Relaxed structures: Cu(001) on NaTaO3(120) (orthorhombic perovskite structure)

The metal film is strained to fit the substrate, and the learned potential PET-MAD placed it. DFT then relaxed the substrate's upper half and the film's two nearest planes, with the rest of the film rigid.

The interface (48 Cu, 12 Na, 36 O and 12 Ta atoms), relaxed in r2SCAN+rVV10:
108
Lattice="0 5.4348 0 -13.4578 0 0 0 0 27.9534" pbc="T T F"
O -7.505 2.394 5.5
O -0.742 2.778 5.554
Na -9.677 2.643 6.118
Na -2.933 2.764 6.199
O -9.87 4.863 6.743
O -3.122 0.544 6.775
O -5.266 4.085 6.868
Ta -13.196 2.761 7.011
Ta -6.6 2.755 6.979
O -11.685 1.618 7.057
O -12.685 4.512 7.475
O -5.806 1.216 7.7
Ta -10.954 5.404 8.044
Ta -4.253 5.406 8.034
Na -1.227 0.015 8.257
O -7.878 3.179 8.258
O -0.876 2.279 8.396
Na -7.748 0.028 8.475
O -3.192 3.898 8.657
O -9.702 1.158 8.953
O -10.445 3.878 9.247
O -3.39 1.219 9.373
O -5.603 4.974 9.793
O -12.241 0.422 9.888
Na -12.334 2.703 10.043
Ta -9.039 2.717 9.982
Ta -2.276 2.718 9.986
Na -5.39 2.648 10.107
O -1.087 4.294 10.298
O -7.465 1.577 10.545
O -8.168 4.309 10.788
O -1.128 1.548 11.062
Ta -13.346 5.431 11.33
Na -10.228 5.396 11.316
Ta -6.617 5.426 11.319
Na -3.242 0.016 11.439
O -3.419 3.137 11.391
O -10.021 2.337 11.524
O -12.284 3.932 11.999
O -5.203 1.13 12.134
O -5.944 3.859 12.378
O -12.3 1.183 12.568
O -7.704 0.505 13.091
Na -7.885 2.793 13.143
O -1.133 4.964 13.063
Ta -11.264 2.679 13.246
Ta -4.575 2.719 13.175
Na -0.877 2.663 13.175
O -10.138 4.378 13.585
O -2.914 1.637 13.707
O -3.684 4.327 13.874
O -9.9 1.716 14.19
Na -5.712 5.424 14.327
Na -12.421 5.271 14.409
Ta -8.905 0.03 14.463
Ta -2.269 0.073 14.467
O -5.461 2.329 14.719
O -12.407 2.94 14.668
O -7.618 4.293 15.181
O -0.765 0.694 15.475
Cu -13.002 2.387 16.65
Cu -5.194 2.688 16.695
Cu -2.976 3.774 16.81
Cu -4.056 0.48 16.898
Cu -9.692 0.964 16.9
Cu -1.892 1.57 16.887
Cu -7.474 1.808 16.912
Cu -10.81 3.267 16.922
Cu -8.597 4.104 16.909
Cu -0.716 4.601 16.889
Cu -6.324 5.004 16.933
Cu -11.873 0.074 17.069
Cu -7.984 0.273 18.731
Cu -0.154 0.808 18.689
Cu -5.74 1.196 18.669
Cu -11.371 1.698 18.718
Cu -3.523 2.133 18.655
Cu -9.118 2.551 18.709
Cu -1.286 3.045 18.673
Cu -6.871 3.415 18.692
Cu -12.529 3.887 18.692
Cu -4.657 4.321 18.659
Cu -10.229 4.803 18.736
Cu -2.4 5.303 18.713
Cu -11.929 0.068 20.539
Cu -4.079 0.521 20.539
Cu -9.687 0.974 20.539
Cu -1.836 1.427 20.539
Cu -7.444 1.88 20.539
Cu -13.051 2.333 20.539
Cu -5.201 2.786 20.539
Cu -10.808 3.239 20.539
Cu -2.958 3.691 20.539
Cu -8.565 4.144 20.539
Cu -0.715 4.597 20.539
Cu -6.322 5.05 20.539
Cu -8.004 0.295 22.32
Cu -0.154 0.748 22.32
Cu -5.761 1.2 22.32
Cu -11.369 1.653 22.32
Cu -3.518 2.106 22.32
Cu -9.126 2.559 22.32
Cu -1.275 3.012 22.32
Cu -6.883 3.465 22.32
Cu -12.49 3.918 22.32
Cu -4.64 4.371 22.32
Cu -10.247 4.824 22.32
Cu -2.397 5.277 22.32

The substrate's slab alone (12 Na, 36 O and 12 Ta atoms), relaxed in r2SCAN+rVV10:
60
Lattice="0 5.4348 0 -13.4578 0 0 0 0 27.9534" pbc="T T F"
O -7.505 2.394 5.5
O -0.742 2.778 5.554
Na -9.677 2.643 6.118
Na -2.933 2.764 6.199
O -9.87 4.863 6.743
O -3.122 0.544 6.775
O -5.266 4.085 6.868
Ta -13.196 2.761 7.011
Ta -6.6 2.755 6.979
O -11.685 1.618 7.057
O -12.685 4.512 7.475
O -5.806 1.216 7.7
Ta -10.954 5.404 8.044
Ta -4.253 5.406 8.034
Na -1.227 0.015 8.257
O -7.878 3.179 8.258
O -0.876 2.279 8.396
Na -7.748 0.028 8.475
O -3.192 3.898 8.657
O -9.702 1.158 8.953
O -10.445 3.878 9.247
O -3.39 1.219 9.373
O -5.603 4.974 9.793
O -12.241 0.422 9.888
Na -12.334 2.703 10.043
Ta -9.039 2.717 9.982
Ta -2.276 2.718 9.986
Na -5.39 2.648 10.107
O -1.087 4.294 10.298
O -7.465 1.577 10.545
O -8.154 4.291 10.794
O -1.098 1.559 11.023
Na -10.236 5.358 11.235
Ta -13.342 0.001 11.331
Ta -6.577 5.434 11.334
Na -3.275 5.421 11.273
O -3.371 3.145 11.429
O -10.007 2.263 11.529
O -12.273 3.909 11.935
O -5.159 1.151 12.069
O -5.926 3.862 12.358
O -12.38 1.149 12.663
Na -7.908 2.78 12.866
O -1.272 5.013 12.945
O -7.703 0.475 13.067
Na -0.955 2.737 13.053
Ta -11.376 2.704 13.278
Ta -4.677 2.678 13.271
O -9.931 4.104 13.523
O -2.94 1.803 13.854
O -3.953 4.341 14.24
Ta -2.444 0.048 14.308
Ta -9.016 0.097 14.317
O -10.219 1.545 14.454
O -12.535 3.213 14.541
O -5.751 2.141 14.58
Na -12.767 5.41 15.115
Na -5.961 5.34 15.177
O -1.475 0.03 15.787
O -8.142 5.045 15.777

The substrate's slab alone (12 Na, 36 O and 12 Ta atoms), relaxed in r2SCAN+rVV10:
60
Lattice="0 5.4348 0 -13.4578 0 0 0 0 27.9534" pbc="T T F"
O -7.505 2.394 5.5
O -0.742 2.778 5.554
Na -9.677 2.643 6.118
Na -2.933 2.764 6.199
O -9.87 4.863 6.743
O -3.122 0.544 6.775
O -5.266 4.085 6.868
Ta -13.196 2.761 7.011
Ta -6.6 2.755 6.979
O -11.685 1.618 7.057
O -12.685 4.512 7.475
O -5.806 1.216 7.7
Ta -10.954 5.404 8.044
Ta -4.253 5.406 8.034
Na -1.227 0.015 8.257
O -7.878 3.179 8.258
O -0.876 2.279 8.396
Na -7.748 0.028 8.475
O -3.192 3.898 8.657
O -9.702 1.158 8.953
O -10.445 3.878 9.247
O -3.39 1.219 9.373
O -5.603 4.974 9.793
O -12.241 0.422 9.888
Na -12.334 2.703 10.043
Ta -9.039 2.717 9.982
Ta -2.276 2.718 9.986
Na -5.39 2.648 10.107
O -1.087 4.294 10.298
O -7.465 1.577 10.545
O -8.15 4.285 10.798
O -1.111 1.549 11.015
Na -10.223 5.365 11.213
Ta -6.574 0.001 11.337
Ta -13.34 5.434 11.332
Na -3.271 5.428 11.279
O -3.373 3.147 11.429
O -10.014 2.254 11.523
O -12.225 3.939 11.944
O -5.169 1.164 12.07
O -5.91 3.881 12.374
O -12.432 1.192 12.65
Na -7.868 2.751 12.836
O -1.27 4.989 12.932
O -7.738 0.469 13.06
Na -0.934 2.726 13.052
Ta -11.362 2.692 13.284
Ta -4.658 2.686 13.275
O -9.817 3.945 13.611
O -2.927 1.787 13.837
Ta -9.017 0.043 14.335
Ta -2.413 0.041 14.311
O -3.922 4.33 14.266
O -10.349 1.375 14.446
O -12.493 3.259 14.544
O -5.737 2.145 14.578
Na -12.685 0.036 15.134
Na -5.94 5.361 15.19
O -1.414 0.065 15.772
O -8.114 5.114 15.812

The strained film alone (48 Cu atoms), relaxed in r2SCAN+rVV10:
48
Lattice="0 5.4348 0 -13.4578 0 0 0 0 27.9534" pbc="T T F"
Cu -9.754 0.449 17.752
Cu -1.904 0.902 17.752
Cu -7.511 1.355 17.752
Cu -13.119 1.808 17.752
Cu -5.268 2.26 17.752
Cu -10.876 2.713 17.752
Cu -3.025 3.166 17.752
Cu -8.633 3.619 17.752
Cu -0.782 4.072 17.752
Cu -6.39 4.525 17.752
Cu -11.997 4.978 17.752
Cu -4.147 5.431 17.752
Cu -0.222 0.222 19.546
Cu -5.829 0.675 19.546
Cu -11.437 1.128 19.546
Cu -3.586 1.581 19.546
Cu -9.194 2.034 19.546
Cu -1.343 2.487 19.546
Cu -6.951 2.94 19.546
Cu -12.558 3.393 19.546
Cu -4.708 3.845 19.546
Cu -10.315 4.298 19.546
Cu -2.465 4.751 19.546
Cu -8.072 5.204 19.546
Cu -9.755 0.449 21.405
Cu -1.905 0.902 21.405
Cu -7.512 1.355 21.405
Cu -13.119 1.808 21.405
Cu -5.269 2.261 21.405
Cu -10.877 2.714 21.405
Cu -3.026 3.166 21.405
Cu -8.634 3.619 21.405
Cu -0.783 4.072 21.405
Cu -6.391 4.525 21.405
Cu -11.998 4.978 21.405
Cu -4.148 5.431 21.405
Cu -0.222 0.223 23.185
Cu -5.83 0.676 23.185
Cu -11.437 1.129 23.185
Cu -3.587 1.581 23.185
Cu -9.194 2.034 23.185
Cu -1.344 2.487 23.185
Cu -6.951 2.94 23.185
Cu -12.559 3.393 23.185
Cu -4.708 3.846 23.185
Cu -10.316 4.299 23.185
Cu -2.465 4.752 23.185
Cu -8.073 5.205 23.185
